Relaxed surfaces of Ni13Ir3 (Amm2)

Miller indices refer to the conventional cell with roughly a = 7.2 Å, b = 7.2 Å, c = 7.2 Å. A slab's termination, or an adsorbate's site, needn't be the most stable one. Unless it was free, the lattice is the bulk crystal's, which may come from another functional.

A (111) slab (6 Ir and 26 Ni atoms, net moment 21 μB), relaxed in RPBE with the first 16 atoms held:
32
Lattice="5.1332 0 0 0.0031 8.8982 0 0 0 20.6441" pbc="T T F"
Ni 1.263 5.16 5.933
Ni 3.814 5.176 5.942
Ni 1.254 0.717 5.974
Ir 3.821 0.713 5.971
Ni 2.529 2.925 5.969
Ni 5.119 2.928 5.951
Ni 2.533 7.402 5.975
Ni 5.116 7.407 5.969
Ni 2.524 1.455 8.041
Ni 5.124 1.459 8.035
Ni 1.27 3.674 8.019
Ir 3.819 3.666 8.018
Ni 2.521 5.925 8.012
Ir 5.122 5.921 8.017
Ni 1.273 8.16 8.026
Ni 3.825 8.159 8.028
Ni 0.001 -0.001 10.093
Ni 1.273 2.207 10.101
Ni 3.818 2.204 10.102
Ni 2.535 4.424 10.129
Ni 5.133 4.424 10.133
Ni 1.281 6.67 10.124
Ni 2.536 8.89 10.097
Ir 3.822 6.668 10.156
Ni 1.296 0.731 12.177
Ir 3.84 0.721 12.177
Ni 2.536 2.955 12.189
Ir 5.132 2.958 12.171
Ni 1.282 5.185 12.193
Ni 3.837 5.162 12.189
Ni 0.008 7.418 12.176
Ni 2.545 7.415 12.212

A (111) slab with C added as an adsorbate (1 C, 6 Ir and 26 Ni atoms, net moment 19.7 μB), relaxed in RPBE with the first 16 atoms held:
33
Lattice="5.1332 0 0 0.0031 8.8982 0 0 0 20.6441" pbc="T T F"
Ni 1.263 5.16 5.933
Ni 3.814 5.176 5.942
Ni 1.254 0.717 5.974
Ir 3.821 0.713 5.971
Ni 2.529 2.925 5.969
Ni 5.119 2.928 5.951
Ni 2.533 7.402 5.975
Ni 5.116 7.407 5.969
Ni 2.524 1.455 8.041
Ni 5.124 1.459 8.035
Ni 1.27 3.674 8.019
Ir 3.819 3.666 8.018
Ni 2.521 5.925 8.012
Ir 5.122 5.921 8.017
Ni 1.273 8.16 8.026
Ni 3.825 8.159 8.028
Ni 5.129 0.001 10.081
Ni 1.279 2.198 10.116
Ni 3.832 2.189 10.108
Ni 2.531 4.402 10.139
Ni 5.118 4.422 10.123
Ni 1.28 6.663 10.121
Ir 3.817 6.675 10.145
Ni 2.529 8.893 10.08
Ni 1.273 0.664 12.13
Ir 3.819 0.585 12.231
Ir 0.079 3.019 12.229
Ni 1.295 5.194 12.194
Ni 3.838 5.202 12.179
Ni 0.017 7.358 12.189
Ni 2.529 7.36 12.219
Ni 2.548 2.987 12.295
C 3.891 2.155 13.284

A (111) slab with C added as an adsorbate (1 C, 6 Ir and 26 Ni atoms, net moment 19.2 μB), relaxed in RPBE with the first 16 atoms held:
33
Lattice="5.1332 0 0 0.0031 8.8982 0 0 0 20.6441" pbc="T T F"
Ni 1.278 5.185 5.946
Ni 2.541 7.412 5.933
Ni 1.291 0.731 5.96
Ir 3.835 0.722 5.957
Ni 2.532 2.956 5.955
Ir 5.128 2.958 5.968
Ni 3.832 5.166 5.958
Ni 5.132 7.415 5.965
Ni 1.27 2.202 8.041
Ni 3.822 2.201 8.04
Ni 2.532 4.428 8.013
Ni 5.126 4.421 8.002
Ni 1.27 6.671 8.009
Ir 3.819 6.674 8.001
Ni 2.533 8.892 8.034
Ni 5.131 8.895 8.038
Ni 2.513 1.441 10.083
Ni 5.128 1.455 10.087
Ni 1.264 3.679 10.097
Ir 3.813 3.661 10.138
Ni 2.52 5.931 10.116
Ir 5.122 5.935 10.139
Ni 1.268 8.159 10.136
Ni 3.822 8.172 10.087
Ni 1.253 0.778 12.129
Ir 3.819 0.82 12.225
Ni 2.51 2.976 12.186
Ni 5.132 2.98 12.205
Ni 3.809 5.141 12.203
Ni 1.262 5.158 12.206
Ni 2.506 7.339 12.23
Ni 0.011 7.358 12.258
C 3.802 8.157 13.212

A (111) slab with C added as an adsorbate (1 C, 6 Ir and 26 Ni atoms, net moment 19.3 μB), relaxed in RPBE with the first 16 atoms held:
33
Lattice="5.1332 0 0 0.0031 8.8982 0 0 0 20.6441" pbc="T T F"
Ni 1.263 5.16 5.933
Ni 3.814 5.176 5.942
Ni 1.254 0.717 5.974
Ir 3.821 0.713 5.971
Ni 2.529 2.925 5.969
Ni 5.119 2.928 5.951
Ni 2.533 7.402 5.975
Ni 5.116 7.407 5.969
Ni 2.524 1.455 8.041
Ni 5.124 1.459 8.035
Ni 1.27 3.674 8.019
Ir 3.819 3.666 8.018
Ni 2.521 5.925 8.012
Ir 5.122 5.921 8.017
Ni 1.273 8.16 8.026
Ni 3.825 8.159 8.028
Ni 0 0.007 10.083
Ni 1.282 2.222 10.092
Ni 3.824 2.214 10.099
Ni 0.003 4.418 10.117
Ni 1.275 6.67 10.119
Ni 2.534 8.895 10.087
Ni 2.54 4.435 10.161
Ir 3.82 6.661 10.151
Ni 1.286 0.705 12.17
Ir 3.818 0.698 12.171
Ni 2.53 2.921 12.151
Ir 5.129 2.899 12.233
Ni 2.532 7.426 12.202
Ni 5.133 7.454 12.163
Ni 3.795 5.236 12.279
Ni 1.296 5.268 12.268
C 5.134 4.457 13.248

A (111) slab with O added as an adsorbate (6 Ir, 26 Ni and 1 O atoms, net moment 20.2 μB), relaxed in RPBE with the first 16 atoms held:
33
Lattice="5.1332 0 0 0.0031 8.8982 0 0 0 20.6441" pbc="T T F"
Ni 1.278 5.185 5.946
Ni 2.541 7.412 5.933
Ni 1.291 0.731 5.96
Ir 3.835 0.722 5.957
Ni 2.532 2.956 5.955
Ir 5.128 2.958 5.968
Ni 3.832 5.166 5.958
Ni 5.132 7.415 5.965
Ni 1.27 2.202 8.041
Ni 3.822 2.201 8.04
Ni 2.532 4.428 8.013
Ni 5.126 4.421 8.002
Ni 1.27 6.671 8.009
Ir 3.819 6.674 8.001
Ni 2.533 8.892 8.034
Ni 5.131 8.895 8.038
Ni 2.523 1.438 10.079
Ni 5.123 1.451 10.083
Ni 1.263 3.69 10.12
Ir 3.81 3.665 10.126
Ni 2.511 5.932 10.121
Ir 5.115 5.929 10.125
Ni 3.82 8.133 10.145
Ni 1.269 8.15 10.114
Ir 3.822 0.727 12.144
Ni 1.252 0.782 12.138
Ni 2.527 2.922 12.161
Ni 5.113 2.93 12.179
Ni 3.809 5.118 12.185
Ni 1.256 5.139 12.281
Ni 2.571 7.424 12.272
Ni 5.104 7.41 12.274
O 1.285 6.639 13.341

A (111) slab with O added as an adsorbate (6 Ir, 26 Ni and 1 O atoms, net moment 20.6 μB), relaxed in RPBE with the first 16 atoms held:
33
Lattice="5.1332 0 0 0.0031 8.8982 0 0 0 20.6441" pbc="T T F"
Ni 1.278 5.185 5.946
Ni 2.541 7.412 5.933
Ni 1.291 0.731 5.96
Ir 3.835 0.722 5.957
Ni 2.532 2.956 5.955
Ir 5.128 2.958 5.968
Ni 3.832 5.166 5.958
Ni 5.132 7.415 5.965
Ni 1.27 2.202 8.041
Ni 3.822 2.201 8.04
Ni 2.532 4.428 8.013
Ni 5.126 4.421 8.002
Ni 1.27 6.671 8.009
Ir 3.819 6.674 8.001
Ni 2.533 8.892 8.034
Ni 5.131 8.895 8.038
Ni 2.517 1.451 10.073
Ni 5.123 1.457 10.088
Ni 1.264 3.684 10.101
Ir 3.809 3.682 10.139
Ni 2.516 5.931 10.1
Ni 1.282 8.15 10.116
Ni 3.815 8.152 10.111
Ir 5.123 5.928 10.158
Ir 3.81 0.728 12.145
Ni 2.508 2.881 12.148
Ni 5.121 7.47 12.144
Ni 1.245 0.731 12.152
Ni 5.111 2.923 12.172
Ni 1.248 5.13 12.292
Ni 3.833 5.166 12.274
Ni 2.533 7.431 12.308
O 2.525 5.906 13.36
